Relaxed structures: Fm-3m Pb(110) on R3m GeTe(11-20)

3 cells of Pb(110) on 2 of GeTe(11-20), with [1-1-2] along [2-201]; the film is strained by +2.1% and −2.8% in the plane and +0.3% along its normal. The learned potential PET-MAD placed the film on the substrate, for up to three pairs of terminations. DFT then relaxed up to 6 Å on each side of the interface, with the rest of the substrate held and the rest of the film rigid, and the same atoms of each slab alone.

The interface (Ge22Pb21Te22), relaxed in r2SCAN+rVV10:
65
Lattice="0.281 6.0019 0 -8.639 0 0 0 0 48" pbc="T T F"
Te -4.534 2.761 7.086
Te -0.215 2.761 7.086
Ge -4.619 0.068 7.355
Ge -0.3 0.068 7.355
Ge -6.559 2.937 8.966
Ge -2.24 2.937 8.966
Te -6.555 5.783 9.159
Te -2.236 5.783 9.159
Ge -4.406 0.078 11.431
Ge -0.087 0.078 11.431
Te -4.497 2.795 11.352
Te -0.178 2.795 11.352
Ge -6.358 2.988 13.416
Ge -2.038 2.988 13.416
Te -6.506 5.795 13.416
Te -2.186 5.795 13.416
Te -4.487 2.794 15.504
Te -0.167 2.794 15.504
Ge -4.057 5.989 15.504
Ge 0.262 5.989 15.504
Ge -6.358 2.988 17.592
Ge -2.038 2.988 17.592
Te -6.506 5.795 17.592
Te -2.186 5.795 17.592
Te -4.487 2.794 19.681
Te -0.167 2.794 19.681
Ge -4.057 5.989 19.681
Ge 0.262 5.989 19.681
Ge -6.358 2.988 21.769
Ge -2.038 2.988 21.769
Te -6.506 5.795 21.769
Te -2.186 5.795 21.769
Ge -4.398 0.039 23.801
Ge -0.032 0.003 23.844
Te -0.16 2.793 23.831
Te -4.504 2.778 23.863
Ge -6.526 2.951 26.015
Ge -2.066 2.966 25.976
Te -6.532 5.784 25.965
Te -2.187 5.798 26.026
Ge -0.226 0.046 27.819
Te -4.465 2.831 27.873
Te -0.208 2.714 28.031
Ge -4.342 0.116 28.074
Pb -2.854 0.602 30.547
Pb -5.73 2.792 30.676
Pb -8.401 4.849 30.672
Pb -2.807 3.634 32.087
Pb -5.465 5.808 32.086
Pb -0.003 1.782 32.315
Pb -2.837 0.651 34.008
Pb -5.609 2.679 34.082
Pb -8.338 4.753 34.076
Pb -8.558 1.705 35.798
Pb -2.705 3.705 35.798
Pb -5.491 5.706 35.798
Pb -2.844 0.703 37.526
Pb -5.63 2.704 37.526
Pb -8.416 4.705 37.526
Pb 0.073 1.706 39.356
Pb -2.713 3.706 39.356
Pb -5.499 5.707 39.356
Pb -2.843 0.702 40.849
Pb -5.629 2.702 40.849
Pb -8.415 4.703 40.849

The strained slab of Fm-3m Pb(110) alone (Pb21), relaxed in r2SCAN+rVV10:
21
Lattice="0.281 6.0019 0 -8.639 0 0 0 0 24" pbc="T T F"
Pb -2.869 0.71 6.989
Pb -5.655 2.711 6.989
Pb 0.198 4.712 6.989
Pb 0.055 1.711 8.417
Pb -2.731 3.711 8.417
Pb -5.517 5.712 8.417
Pb -2.865 0.709 10.242
Pb -5.652 2.709 10.242
Pb 0.201 4.71 10.242
Pb 0.058 1.71 12.021
Pb -2.728 3.711 12.021
Pb -5.515 5.712 12.021
Pb -2.867 0.709 13.749
Pb -5.653 2.709 13.749
Pb 0.2 4.71 13.749
Pb 0.05 1.711 15.579
Pb -2.736 3.712 15.579
Pb -5.522 5.713 15.579
Pb -2.866 0.707 17.072
Pb -5.652 2.708 17.072
Pb 0.201 4.709 17.072
